Relaxed crystal structures

DyCo4B (P6/mmm), relaxed in r2SCAN:
{"group": "P6/mmm", "cell": {"a": 5.006, "c": 6.756}, "sites": [["Dy", "1a", 0, 0, 0], ["Dy", "1b", 0, 0, 0.5], ["Co", "2c", "1/3", "2/3", 0], ["Co", "6i", 0.5, 0, 0.2859], ["B", "2d", "1/3", "2/3", 0.5]]}

DyCo12B6 (R-3m), relaxed in r2SCAN:
{"group": "R-3m", "cell": {"a": 9.337, "c": 7.352}, "sites": [["Dy", "3a", 0, 0, 0], ["Co", "18g", 0.3675, 0, 0.5], ["Co", "18h", 0.0906, 0.9094, 0.3668], ["B", "18h", 0.1494, 0.8506, 0.6197]]}

Nd5Co21B4 (P6/mmm), relaxed in r2SCAN:
{"group": "P6/mmm", "cell": {"a": 5.102, "c": 17.368}, "sites": [["Nd", "1a", 0, 0, 0], ["Nd", "2e", 0, 0, 0.195], ["Nd", "2e", 0, 0, 0.391], ["Co", "2c", "1/3", "2/3", 0], ["Co", "3g", 0.5, 0, 0.5], ["Co", "4h", "1/3", "2/3", 0.3903], ["Co", "6i", 0.5, 0, 0.1119], ["Co", "6i", 0.5, 0, 0.2778], ["B", "4h", "1/3", "2/3", 0.1947]]}

GdCo2B2 (I4/mmm), relaxed in r2SCAN:
{"group": "I4/mmm", "cell": {"a": 3.54, "c": 9.572}, "sites": [["Gd", "2a", 0, 0, 0], ["Co", "4d", 0, 0.5, 0.25], ["B", "4e", 0, 0, 0.3421]]}
